Relaxed point defects in Bi4SiSe7 (P-3m1)

Each is one defect in a periodic cell, named by the atoms that it adds and removes. Nearby atoms may have rearranged, and its site needn't be the most stable one. Unless it was free, the lattice is the bulk crystal's, which may come from another functional.

Si in place of one Se atom (Bi28Se48Si8, charge +4), loosely relaxed in r2SCAN+rVV10:
84
Lattice="8.1851 7.0885 0 10.2313 -3.5442 0 2.0463 3.5442 -22.7984" pbc="T T T"
Si 10.113 3.56 -22.77
Si 8.057 7.075 -22.773
Si 6.011 3.493 -22.685
Si 10.168 10.565 -22.702
Se 10.225 1.169 -21.426
Se 4.073 4.631 -21.387
Se 8.153 4.71 -21.382
Se 16.361 4.659 -21.396
Se 12.169 4.766 -21.373
Se 10.156 8.317 -21.391
Se 14.351 8.36 -21.38
Bi 4.049 2.375 -19.351
Bi 6.096 5.896 -19.353
Bi 8.128 2.352 -19.316
Bi 12.219 2.351 -19.339
Bi 10.184 5.895 -19.339
Bi 14.24 5.902 -19.333
Bi 18.386 5.897 -19.305
Se 12.217 0.008 -17.765
Se 6.094 3.525 -17.769
Se 14.271 3.534 -17.799
Se 10.222 3.552 -17.769
Se 8.108 7.095 -17.764
Se 12.233 7.073 -17.78
Se 16.292 7.07 -17.774
Se 6.161 1.182 -14.936
Se 10.249 1.206 -14.912
Se 4.128 4.705 -14.93
Se 8.233 4.741 -14.925
Se 12.36 4.733 -14.908
Se 16.407 4.712 -14.93
Se 10.248 8.28 -14.94
Bi 4.087 2.388 -13.411
Bi 8.239 2.377 -13.394
Bi 14.349 5.879 -13.392
Bi 12.302 2.363 -13.296
Bi 6.163 5.937 -13.325
Bi 10.233 5.891 -13.323
Bi 18.472 5.899 -13.328
Se 12.291 -0.01 -11.397
Se 14.359 3.548 -11.401
Se 10.235 3.552 -11.428
Se 8.209 7.092 -11.404
Se 8.313 0.105 -11.236
Se 6.041 3.575 -11.249
Se 12.32 6.967 -11.239
Bi 10.185 1.142 -9.45
Bi 14.403 1.138 -9.492
Bi 12.289 4.8 -9.477
Bi 2.046 1.203 -9.405
Bi 8.238 4.732 -9.416
Bi 16.38 4.693 -9.417
Bi 6.156 1.177 -9.325
Se 6.166 5.875 -7.858
Se 10.203 -1.167 -7.838
Se 4.073 2.389 -7.826
Se 8.231 2.361 -7.821
Se 10.259 5.927 -7.841
Se 14.314 5.862 -7.828
Si 12.26 2.348 -6.367
Se 12.257 0.185 -5.256
Se 14.151 3.4 -5.317
Se 10.43 3.475 -5.24
Se 4.129 0 -5.113
Se 8.193 0.029 -5.105
Se 6.139 3.55 -5.107
Se 8.222 7.076 -5.065
Bi 6.125 1.202 -3.616
Bi 14.302 1.172 -3.474
Bi 12.321 4.771 -3.494
Bi 2.028 1.05 -3.408
Bi 10.199 1.176 -3.438
Bi 8.052 4.78 -3.402
Bi 16.463 4.814 -3.435
Se 10.168 -1.209 -1.658
Se 16.391 2.339 -1.603
Se 10.284 5.925 -1.637
Se 6.161 -1.228 -1.522
Se 8.227 2.346 -1.519
Se 12.276 2.342 -1.504
Se 4.081 2.471 -1.538
Si 12.539 0.147 -0.109
Si 10.038 3.284 -0.041
Si 14.227 3.813 -0.042

Si in place of one Se atom (Bi28Se48Si8, charge -2), loosely relaxed in r2SCAN+rVV10:
84
Lattice="8.1851 7.0885 0 10.2313 -3.5442 0 2.0463 3.5442 -22.7984" pbc="T T T"
Si 10.476 3.559 -22.66
Si 8.116 7.428 -22.738
Si 12.301 0.141 -22.58
Se 10.356 1.269 -21.275
Se 3.993 4.61 -21.278
Se 8.208 4.694 -21.257
Se 12.209 4.688 -21.292
Se 16.376 4.75 -21.318
Se 14.328 8.298 -21.309
Se 10.075 8.37 -21.296
Bi 4.064 2.363 -19.379
Bi 8.164 2.423 -19.399
Bi 6.164 5.915 -19.445
Bi 10.203 5.886 -19.42
Bi 12.29 2.362 -19.321
Bi 18.39 5.929 -19.342
Bi 14.318 5.913 -19.205
Se 6.083 3.549 -17.8
Se 10.187 3.567 -17.765
Se 8.102 7.077 -17.797
Se 12.238 -0.015 -17.728
Se 14.365 3.564 -17.723
Se 12.244 7.063 -17.731
Se 16.298 7.105 -17.712
Se 6.14 1.18 -14.938
Se 10.237 1.178 -14.939
Se 14.334 1.173 -14.939
Se 8.19 4.72 -14.946
Se 12.292 4.715 -14.941
Se 16.381 4.725 -14.933
Se 10.233 8.257 -14.944
Bi 4.083 2.355 -13.353
Bi 8.176 2.357 -13.353
Bi 6.134 5.901 -13.352
Bi 10.225 5.898 -13.359
Bi 14.315 5.904 -13.35
Bi 18.406 5.9 -13.35
Bi 12.271 2.357 -13.35
Se 8.17 -0.009 -11.399
Se 12.265 -0.008 -11.394
Se 6.122 3.538 -11.398
Se 10.215 3.532 -11.401
Se 14.308 3.538 -11.398
Se 8.176 7.079 -11.395
Se 12.256 7.078 -11.398
Bi 2.026 1.173 -9.431
Bi 6.117 1.168 -9.442
Bi 10.211 1.17 -9.443
Bi 14.302 1.167 -9.441
Bi 8.166 4.711 -9.441
Bi 12.26 4.715 -9.441
Bi 16.347 4.712 -9.442
Se 10.186 -1.193 -7.85
Se 8.151 2.347 -7.857
Se 6.106 5.891 -7.856
Se 14.279 5.892 -7.857
Se 4.062 2.358 -7.849
Se 12.241 2.35 -7.849
Se 10.196 5.897 -7.847
Se 8.129 -0.021 -5.075
Se 12.277 -0.027 -5.065
Se 10.23 3.546 -5.064
Se 14.392 3.553 -5.072
Se 8.19 7.091 -5.065
Se 4.143 0.074 -5.035
Se 6.216 3.51 -5.041
Bi 2.101 1.192 -3.482
Bi 6.157 1.196 -3.502
Bi 8.171 4.701 -3.481
Bi 16.393 4.783 -3.537
Bi 14.215 1.218 -3.384
Bi 10.338 1.284 -3.373
Bi 12.319 4.606 -3.398
Se 6.058 -1.331 -1.479
Si 12.262 2.34 -1.512
Se 3.999 2.45 -1.532
Se 8.328 2.433 -1.492
Se 16.251 2.356 -1.469
Se 10.326 5.798 -1.475
Se 10.292 -1.114 -1.448
Si 12.377 0.153 -0.327
Si 10.342 3.413 -0.324
Si 14.094 3.453 -0.287
Si 4.076 -0.331 -0.017

Si in place of one Se atom (Bi28Se48Si8, charge +3, atomic moments summing to 0.6 μB), loosely relaxed in r2SCAN+rVV10:
84
Lattice="8.1851 7.0885 0 10.2313 -3.5442 0 2.0463 3.5442 -22.7984" pbc="T T T"
Si 13.72 3.599 -22.78
Si 15.96 6.662 -22.282
Se 9.726 0.796 -21.711
Se 14.319 1.745 -21.523
Se 12.293 4.846 -21.326
Se 14.289 8.036 -21.349
Se 10.174 8.236 -21.306
Se 8.194 4.796 -21.238
Se 16.366 4.727 -21.111
Bi 8.162 2.346 -19.257
Bi 4.006 2.355 -19.267
Bi 6.049 5.838 -19.251
Bi 10.07 5.9 -19.252
Bi 18.346 5.867 -19.3
Bi 12.237 2.35 -19.225
Bi 14.295 5.914 -19.125
Se 12.32 0.048 -17.698
Se 6.111 3.507 -17.724
Se 10.142 3.522 -17.679
Se 14.177 3.456 -17.65
Se 8.097 7.087 -17.685
Se 12.204 7.228 -17.69
Se 16.358 7.118 -17.646
Se 12.314 4.768 -14.957
Se 6.193 1.212 -14.935
Se 10.297 1.206 -14.949
Se 4.154 4.74 -14.928
Se 16.403 4.741 -14.948
Se 8.234 4.753 -14.94
Se 10.274 8.304 -14.937
Bi 8.228 2.388 -13.356
Bi 12.315 2.392 -13.36
Bi 10.261 5.933 -13.353
Bi 14.356 5.938 -13.356
Bi 18.451 5.937 -13.36
Bi 4.133 2.386 -13.342
Bi 6.174 5.93 -13.346
Se 8.217 0.028 -11.415
Se 12.306 0.027 -11.429
Se 6.179 3.557 -11.418
Se 10.271 3.572 -11.418
Se 14.357 3.569 -11.417
Se 8.22 7.117 -11.413
Se 12.312 7.109 -11.41
Bi 2.076 1.203 -9.473
Bi 6.168 1.194 -9.463
Bi 10.26 1.202 -9.47
Bi 14.358 1.201 -9.47
Bi 8.216 4.745 -9.471
Bi 12.309 4.744 -9.466
Bi 16.397 4.744 -9.476
Se 10.251 -1.156 -7.888
Se 4.11 2.381 -7.879
Se 8.205 2.38 -7.88
Se 12.306 2.379 -7.886
Se 6.157 5.929 -7.893
Se 10.242 5.932 -7.885
Se 14.343 5.924 -7.876
Se 10.336 3.563 -5.18
Se 4.112 -0.023 -5.079
Se 8.292 -0.037 -5.099
Se 12.334 0.004 -5.091
Se 6.197 3.597 -5.146
Se 14.387 3.559 -5.096
Se 8.209 7.115 -5.062
Bi 6.145 1.207 -3.574
Bi 10.308 1.194 -3.589
Bi 14.287 1.187 -3.56
Bi 8.2 4.733 -3.599
Bi 12.232 4.712 -3.559
Bi 16.341 4.711 -3.559
Bi 2.076 1.168 -3.419
Se 4.197 2.287 -1.562
Se 6.081 -0.976 -1.515
Se 10.247 -1.035 -1.472
Se 16.506 2.188 -1.536
Se 10.345 5.929 -1.495
Se 8.238 2.361 -1.373
Si 12.441 2.102 -1.147
Si 4.047 0.133 -0.329
Si 7.836 0.111 -0.113
Si 10.501 3.24 -0.039
Si 6.319 3.445 -0.034
Si 7.837 6.783 -0.022

Si in place of one Se atom (Bi28Se48Si8, charge +1, atomic moments summing to 0.6 μB), relaxed in r2SCAN+rVV10:
84
Lattice="8.1851 7.0885 0 10.2313 -3.5442 0 2.0463 3.5442 -22.7984" pbc="T T T"
Si 15.919 6.717 -22.35
Se 9.718 0.791 -21.725
Se 12.391 4.81 -21.357
Se 4.131 4.735 -21.251
Se 8.205 4.791 -21.276
Se 14.289 8.082 -21.298
Se 10.125 8.296 -21.303
Se 16.284 4.724 -21.181
Bi 12.253 2.296 -19.361
Bi 6.029 5.752 -19.363
Bi 8.152 2.292 -19.281
Bi 3.986 2.361 -19.33
Bi 18.314 5.814 -19.344
Bi 10.123 5.9 -19.25
Bi 14.244 5.905 -19.131
Se 12.266 0.038 -17.758
Se 14.143 3.399 -17.735
Se 6.114 3.478 -17.745
Se 10.166 3.507 -17.747
Se 8.143 7.083 -17.711
Se 12.193 7.117 -17.658
Se 16.348 7.116 -17.644
Se 6.191 1.219 -14.921
Se 10.298 1.218 -14.928
Se 16.411 4.75 -14.939
Se 4.158 4.751 -14.914
Se 8.248 4.759 -14.928
Se 12.326 4.757 -14.925
Se 10.287 8.312 -14.924
Bi 4.133 2.394 -13.326
Bi 8.227 2.395 -13.34
Bi 12.323 2.398 -13.335
Bi 6.183 5.937 -13.338
Bi 10.271 5.943 -13.338
Bi 14.363 5.939 -13.342
Bi 18.458 5.941 -13.347
Se 8.225 0.035 -11.4
Se 12.308 0.029 -11.404
Se 6.183 3.573 -11.4
Se 10.27 3.578 -11.401
Se 14.368 3.58 -11.4
Se 8.226 7.126 -11.397
Se 12.322 7.124 -11.392
Bi 2.08 1.209 -9.455
Bi 10.264 1.211 -9.452
Bi 14.36 1.208 -9.458
Bi 8.217 4.758 -9.454
Bi 12.309 4.754 -9.456
Bi 16.402 4.755 -9.456
Bi 6.175 1.208 -9.442
Se 10.258 -1.149 -7.867
Se 4.116 2.394 -7.864
Se 8.215 2.398 -7.861
Se 12.311 2.396 -7.876
Se 16.385 2.4 -7.873
Se 10.247 5.938 -7.871
Se 14.341 5.932 -7.863
Se 4.107 0.001 -5.07
Se 8.242 -0.029 -5.12
Se 12.352 0.064 -5.103
Se 6.19 3.628 -5.144
Se 10.38 3.563 -5.131
Se 8.201 7.135 -5.084
Se 14.392 3.595 -5.006
Bi 6.109 1.207 -3.562
Bi 10.26 1.154 -3.608
Bi 8.182 4.745 -3.617
Bi 2.068 1.168 -3.469
Bi 14.256 1.229 -3.47
Bi 16.368 4.747 -3.455
Bi 12.23 4.67 -3.409
Se 6.15 -0.979 -1.571
Se 16.523 2.206 -1.588
Se 10.307 -0.99 -1.481
Se 4.14 2.305 -1.52
Se 10.288 6.048 -1.514
Se 8.187 2.306 -1.434
Si 12.414 2.371 -1.319
Si 7.909 0.059 -0.204
Si 3.897 0.174 -0.211
Si 11.94 0.205 -0.14
Si 10.451 3.234 -0.014
Si 6.278 3.344 -0.035
Si 7.843 6.774 -0.016

Si in place of one Se atom (Bi28Se48Si8, charge -1, atomic moments summing to 0.5 μB), loosely relaxed in r2SCAN+rVV10:
84
Lattice="8.1851 7.0885 0 10.2313 -3.5442 0 2.0463 3.5442 -22.7984" pbc="T T T"
Si 6.166 3.175 -22.753
Si 8.086 7.455 -22.691
Si 10.441 3.606 -22.558
Si 12.285 0.106 -22.482
Se 10.341 1.245 -21.262
Se 3.975 4.606 -21.258
Se 8.24 4.661 -21.267
Se 16.384 4.685 -21.316
Se 14.333 8.328 -21.286
Se 10.077 8.394 -21.303
Se 12.187 4.653 -21.25
Bi 6.164 5.904 -19.417
Bi 10.212 5.873 -19.353
Bi 4.063 2.366 -19.342
Bi 8.159 2.416 -19.349
Bi 12.28 2.351 -19.297
Bi 18.379 5.925 -19.292
Bi 14.324 5.894 -19.2
Se 6.077 3.541 -17.763
Se 8.101 7.055 -17.769
Se 12.229 -0.029 -17.692
Se 10.188 3.568 -17.726
Se 14.375 3.555 -17.718
Se 12.266 7.05 -17.716
Se 16.285 7.091 -17.692
Se 6.137 1.17 -14.937
Se 10.231 1.17 -14.942
Se 14.329 1.171 -14.945
Se 8.184 4.714 -14.942
Se 12.287 4.711 -14.942
Se 16.376 4.718 -14.933
Se 10.235 8.248 -14.944
Bi 4.08 2.352 -13.362
Bi 8.174 2.352 -13.358
Bi 12.266 2.351 -13.358
Bi 6.128 5.897 -13.356
Bi 10.221 5.892 -13.362
Bi 14.311 5.896 -13.354
Bi 18.406 5.894 -13.358
Se 8.175 -0.016 -11.401
Se 12.264 -0.012 -11.399
Se 6.12 3.532 -11.405
Se 10.213 3.522 -11.407
Se 14.303 3.53 -11.406
Se 8.173 7.075 -11.4
Se 12.254 7.075 -11.403
Bi 6.118 1.167 -9.462
Bi 10.213 1.164 -9.452
Bi 14.301 1.162 -9.452
Bi 8.165 4.705 -9.454
Bi 12.256 4.709 -9.456
Bi 16.346 4.705 -9.454
Bi 2.024 1.17 -9.446
Se 10.182 -1.198 -7.866
Se 4.065 2.348 -7.867
Se 8.151 2.34 -7.873
Se 12.247 2.348 -7.861
Se 6.11 5.883 -7.871
Se 10.195 5.894 -7.867
Se 14.278 5.892 -7.878
Se 8.108 -0.01 -5.097
Se 12.273 -0.044 -5.092
Se 10.241 3.578 -5.089
Se 14.425 3.587 -5.094
Se 8.198 7.101 -5.076
Se 4.139 0.093 -5.049
Se 6.224 3.483 -5.043
Bi 16.395 4.766 -3.565
Bi 2.065 1.235 -3.491
Bi 6.19 1.196 -3.533
Bi 8.19 4.694 -3.476
Bi 12.316 4.701 -3.461
Bi 14.215 1.242 -3.412
Bi 10.335 1.304 -3.396
Se 6.056 -1.397 -1.454
Si 12.269 2.374 -1.531
Se 16.21 2.379 -1.472
Se 3.93 2.521 -1.487
Se 8.355 2.458 -1.496
Se 10.339 5.719 -1.468
Se 10.418 -1.013 -1.409
Si 12.348 0.198 -0.519
Si 10.339 3.465 -0.386
Si 14.139 3.469 -0.355

Se in place of one Bi atom (Bi27Se50Si7, charge +1), relaxed in r2SCAN+rVV10:
84
Lattice="8.1851 7.0885 0 10.2313 -3.5442 0 2.0463 3.5442 -22.7984" pbc="T T T"
Si 12.199 6.673 -22.773
Si 5.873 3.814 -22.727
Si 16.72 7.207 -22.723
Si 8.167 7.13 -22.565
Se 10.201 1.172 -21.292
Se 12.257 4.729 -21.3
Se 4.095 4.754 -21.293
Se 8.089 4.821 -21.267
Se 16.477 4.767 -21.251
Se 10.15 8.176 -21.267
Se 14.331 8.29 -21.168
Bi 8.144 2.276 -19.387
Bi 4.149 2.4 -19.405
Bi 6.142 5.878 -19.368
Bi 10.226 5.945 -19.354
Bi 14.231 5.984 -19.4
Bi 18.363 5.889 -19.346
Se 12.252 2.382 -18.742
Se 6.106 3.531 -17.765
Se 12.24 7.135 -17.765
Se 16.303 7.072 -17.765
Se 12.26 0.23 -17.677
Se 14.107 3.449 -17.675
Se 10.38 3.461 -17.652
Se 8.156 7.084 -17.733
Se 8.243 4.705 -14.986
Se 16.36 4.712 -14.981
Se 10.258 8.313 -14.978
Se 6.162 1.184 -14.945
Se 10.244 1.176 -14.92
Se 4.13 4.725 -14.917
Se 12.308 4.745 -14.917
Bi 4.107 2.362 -13.352
Bi 8.189 2.363 -13.355
Bi 6.158 5.91 -13.377
Bi 10.24 5.919 -13.375
Bi 18.421 5.905 -13.369
Bi 12.287 2.368 -13.338
Bi 14.338 5.915 -13.349
Se 8.195 -0.001 -11.406
Se 12.26 -0.009 -11.422
Se 6.142 3.548 -11.41
Se 14.347 3.531 -11.424
Se 10.228 3.564 -11.423
Se 8.192 7.091 -11.413
Se 12.279 7.092 -11.411
Bi 2.045 1.176 -9.462
Bi 6.138 1.178 -9.464
Bi 10.225 1.181 -9.463
Bi 14.321 1.173 -9.464
Bi 8.183 4.725 -9.463
Bi 12.28 4.72 -9.478
Bi 16.369 4.722 -9.457
Se 10.214 -1.177 -7.867
Se 4.079 2.352 -7.871
Se 8.169 2.373 -7.87
Se 12.259 2.365 -7.885
Se 6.105 5.899 -7.871
Se 10.223 5.9 -7.882
Se 14.301 5.898 -7.883
Se 8.154 0.01 -5.096
Se 12.357 0.03 -5.072
Se 8.201 7.041 -5.073
Se 4.131 -0.048 -5.004
Se 6.166 3.54 -5.022
Se 10.303 3.586 -5.007
Se 14.296 3.55 -5.035
Bi 2.042 1.156 -3.486
Bi 6.16 1.158 -3.465
Bi 10.257 1.178 -3.5
Bi 14.316 1.174 -3.48
Bi 8.199 4.742 -3.452
Bi 16.352 4.742 -3.527
Bi 12.283 4.72 -3.396
Se 6.313 -1.173 -1.463
Se 12.168 2.199 -1.481
Se 8.259 2.258 -1.45
Se 3.981 2.366 -1.455
Se 10.165 6.04 -1.478
Se 10.24 -1.187 -1.443
Se 16.466 2.46 -1.432
Si 8.138 -0.076 -0.121
Si 12.202 -0.002 -0.136
Si 8.245 7.059 -0.135

Se in place of one Bi atom (Bi27Se50Si7, charge +3), loosely relaxed in r2SCAN+rVV10:
84
Lattice="8.1851 7.0885 0 10.2313 -3.5442 0 2.0463 3.5442 -22.7984" pbc="T T T"
Si 5.64 4.374 -22.764
Si 8.078 7.316 -22.75
Si 16.737 7.108 -22.671
Si 12.496 6.934 -22.62
Si 20.299 6.957 -22.575
Se 7.59 4.414 -21.521
Se 10.325 1.031 -21.282
Se 3.913 4.877 -21.258
Se 12.357 4.861 -21.311
Se 10.162 8.31 -21.257
Se 16.429 4.794 -21.205
Se 14.282 8.116 -21.093
Bi 4.079 2.363 -19.439
Bi 6.058 5.821 -19.356
Bi 18.377 5.894 -19.285
Bi 14.26 5.95 -19.304
Bi 8.173 2.32 -19.108
Bi 10.111 5.832 -19.125
Se 12.266 2.333 -18.632
Se 12.087 7.096 -17.762
Se 6.086 3.476 -17.72
Se 8.07 7.035 -17.7
Se 16.328 7.071 -17.661
Se 12.282 0.189 -17.633
Se 14.12 3.33 -17.613
Se 10.02 3.633 -17.296
Se 8.25 4.624 -15.088
Se 6.135 1.117 -14.971
Se 16.364 4.636 -14.985
Se 10.232 8.237 -14.979
Se 10.245 1.108 -14.938
Se 4.107 4.662 -14.924
Se 12.312 4.658 -14.946
Bi 4.09 2.295 -13.358
Bi 8.176 2.277 -13.39
Bi 6.136 5.841 -13.401
Bi 14.327 5.843 -13.387
Bi 18.417 5.838 -13.373
Bi 10.248 5.852 -13.405
Bi 12.271 2.296 -13.338
Se 14.367 3.462 -11.476
Se 12.27 7.006 -11.452
Se 12.255 -0.07 -11.438
Se 8.182 -0.049 -11.435
Se 6.133 3.48 -11.436
Se 10.22 3.486 -11.444
Se 8.195 7.013 -11.446
Bi 2.038 1.103 -9.488
Bi 6.133 1.117 -9.493
Bi 10.213 1.112 -9.479
Bi 14.321 1.103 -9.473
Bi 12.267 4.65 -9.49
Bi 8.175 4.66 -9.492
Bi 16.376 4.656 -9.478
Se 10.217 -1.252 -7.891
Se 4.079 2.298 -7.887
Se 8.153 2.301 -7.896
Se 12.262 2.302 -7.9
Se 6.114 5.847 -7.894
Se 10.225 5.834 -7.913
Se 14.312 5.836 -7.911
Se 14.368 3.647 -5.152
Se 8.222 0.05 -5.115
Se 4.161 0.064 -5.086
Se 12.363 0.051 -5.128
Se 10.342 3.663 -5.053
Se 8.348 7.097 -5.11
Se 6.322 3.644 -5.02
Bi 14.333 1.321 -3.635
Bi 16.443 4.841 -3.576
Bi 2.128 1.26 -3.537
Bi 10.281 1.276 -3.49
Bi 8.306 4.799 -3.544
Bi 12.401 4.892 -3.498
Bi 6.25 1.215 -3.425
Se 6.422 -1.187 -1.556
Se 10.22 -0.998 -1.488
Se 8.22 2.268 -1.512
Se 12.238 2.361 -1.486
Se 4.064 2.562 -1.47
Se 16.323 2.296 -1.376
Se 10.827 6.248 -1.196
Si 8.236 0.056 -0.353
Si 12.026 0.335 -0.068

Se in place of one Bi atom (Bi27Se50Si7, charge -1), loosely relaxed in r2SCAN+rVV10:
84
Lattice="8.1851 7.0885 0 10.2313 -3.5442 0 2.0463 3.5442 -22.7984" pbc="T T T"
Si 12.281 6.725 -22.789
Si 5.796 3.617 -22.742
Si 8.158 7.105 -22.655
Se 10.226 1.242 -21.365
Se 4.034 4.708 -21.358
Se 12.237 4.699 -21.365
Se 16.421 4.676 -21.355
Se 8.202 4.799 -21.369
Se 10.139 8.23 -21.365
Se 14.262 8.295 -21.308
Bi 4.07 2.347 -19.383
Bi 8.114 2.339 -19.431
Bi 6.093 5.95 -19.398
Bi 10.215 5.861 -19.39
Bi 14.291 5.898 -19.429
Bi 18.427 5.941 -19.439
Se 12.25 2.39 -17.997
Se 6.085 3.527 -17.809
Se 8.169 7.125 -17.837
Se 12.283 7.065 -17.798
Se 16.303 7.106 -17.842
Se 12.209 -0.154 -17.665
Se 10.014 3.594 -17.651
Se 14.511 3.66 -17.654
Se 6.167 1.188 -14.929
Se 10.242 1.179 -14.91
Se 4.127 4.728 -14.922
Se 8.196 4.745 -14.918
Se 12.305 4.742 -14.915
Se 16.418 4.747 -14.915
Se 10.261 8.256 -14.911
Bi 12.29 2.37 -13.351
Bi 4.109 2.367 -13.339
Bi 8.191 2.375 -13.34
Bi 6.151 5.921 -13.338
Bi 10.241 5.912 -13.328
Bi 14.341 5.918 -13.339
Bi 18.435 5.913 -13.325
Se 8.193 0.005 -11.384
Se 12.288 0.004 -11.38
Se 10.235 3.541 -11.381
Se 6.139 3.552 -11.383
Se 14.327 3.55 -11.381
Se 8.188 7.092 -11.374
Se 12.285 7.091 -11.387
Bi 2.044 1.182 -9.43
Bi 6.14 1.183 -9.43
Bi 10.232 1.186 -9.435
Bi 14.319 1.181 -9.436
Bi 8.183 4.73 -9.433
Bi 12.275 4.726 -9.439
Bi 16.367 4.728 -9.429
Se 12.259 2.369 -7.854
Se 16.344 2.362 -7.85
Se 10.217 5.905 -7.852
Se 14.3 5.907 -7.853
Se 10.22 -1.179 -7.845
Se 4.079 2.359 -7.847
Se 8.173 2.37 -7.847
Se 8.172 0.008 -5.111
Se 12.353 0.029 -5.086
Se 6.167 3.533 -5.057
Se 8.194 7.037 -5.105
Se 4.132 -0.048 -5.034
Se 14.312 3.546 -5.049
Se 10.292 3.575 -5.031
Bi 2.043 1.166 -3.487
Bi 6.174 1.161 -3.486
Bi 10.259 1.177 -3.484
Bi 14.315 1.166 -3.455
Bi 8.183 4.742 -3.476
Bi 16.373 4.738 -3.508
Bi 12.302 4.717 -3.406
Se 6.259 -1.193 -1.509
Se 10.266 -1.199 -1.522
Se 12.202 2.234 -1.52
Se 8.244 2.286 -1.525
Se 3.997 2.352 -1.532
Se 16.433 2.452 -1.506
Se 10.188 6.003 -1.516
Si 12.284 -0.061 -0.145
Si 8.214 7.088 -0.099
Si 8.13 0.053 -0.045
Si 14.638 3.776 -0.002

Se in place of one Bi atom (Bi27Se50Si7, charge -3), loosely relaxed in r2SCAN+rVV10:
84
Lattice="8.1851 7.0885 0 10.2313 -3.5442 0 2.0463 3.5442 -22.7984" pbc="T T T"
Si 8.476 6.809 -22.777
Si 5.712 3.442 -22.691
Si 12.374 6.856 -22.709
Se 12.383 4.805 -21.485
Se 10.202 1.249 -21.387
Se 4.024 4.576 -21.363
Se 8.447 4.725 -21.411
Se 16.364 4.672 -21.413
Se 10.259 8.134 -21.422
Se 14.131 8.225 -21.439
Bi 8.02 2.228 -19.48
Bi 14.393 5.78 -19.443
Bi 6.234 5.901 -19.45
Bi 3.979 2.326 -19.266
Bi 18.548 5.85 -19.292
Bi 10.591 5.488 -19.151
Se 11.8 3.208 -18.118
Se 14.575 3.546 -17.874
Se 8.241 7.043 -17.866
Se 16.361 7.08 -17.863
Se 6.019 3.502 -17.818
Se 12.224 -0.138 -17.705
Se 12.413 7.05 -17.711
Se 9.439 3.482 -17.477
Se 6.152 1.241 -14.937
Se 10.226 1.221 -14.923
Se 14.311 1.246 -14.945
Se 12.253 4.784 -14.909
Se 16.369 4.786 -14.924
Se 10.227 8.287 -14.939
Se 8.139 4.82 -14.842
Bi 4.063 2.417 -13.373
Bi 8.157 2.418 -13.316
Bi 12.249 2.411 -13.35
Bi 6.088 5.98 -13.307
Bi 10.218 5.983 -13.287
Bi 14.295 5.968 -13.344
Bi 18.399 5.952 -13.344
Se 8.162 0.037 -11.385
Se 12.27 0.037 -11.387
Se 6.101 3.587 -11.387
Se 10.21 3.574 -11.366
Se 14.271 3.609 -11.357
Se 8.144 7.133 -11.355
Se 12.261 7.146 -11.38
Bi 2.011 1.222 -9.413
Bi 6.116 1.218 -9.41
Bi 10.211 1.217 -9.427
Bi 14.286 1.227 -9.418
Bi 8.153 4.764 -9.419
Bi 12.241 4.773 -9.411
Bi 16.324 4.767 -9.405
Se 10.188 -1.149 -7.831
Se 4.053 2.4 -7.836
Se 8.158 2.389 -7.837
Se 12.226 2.406 -7.835
Se 16.323 2.396 -7.834
Se 10.173 5.948 -7.829
Se 14.269 5.956 -7.816
Se 4.136 -0.046 -5.096
Se 8.217 0 -5.116
Se 12.358 0.014 -5.115
Se 6.209 3.501 -5.128
Se 14.323 3.517 -5.12
Se 10.289 3.557 -5.076
Se 8.232 7.04 -5.141
Bi 8.187 4.695 -3.555
Bi 12.363 4.691 -3.558
Bi 6.195 1.148 -3.487
Bi 10.306 1.087 -3.455
Bi 2.063 1.187 -3.453
Bi 16.458 4.722 -3.492
Bi 14.36 1.137 -3.438
Se 6.277 -1.23 -1.56
Se 10.253 -1.228 -1.643
Se 12.32 2.24 -1.592
Se 8.185 2.307 -1.606
Se 4.085 2.368 -1.602
Se 16.443 2.419 -1.554
Se 10.21 5.984 -1.546
Si 12.537 0.145 -0.101
Si 14.721 3.703 -0.068
Si 8.098 -0.117 -0.042
Si 8.32 6.862 -0.033
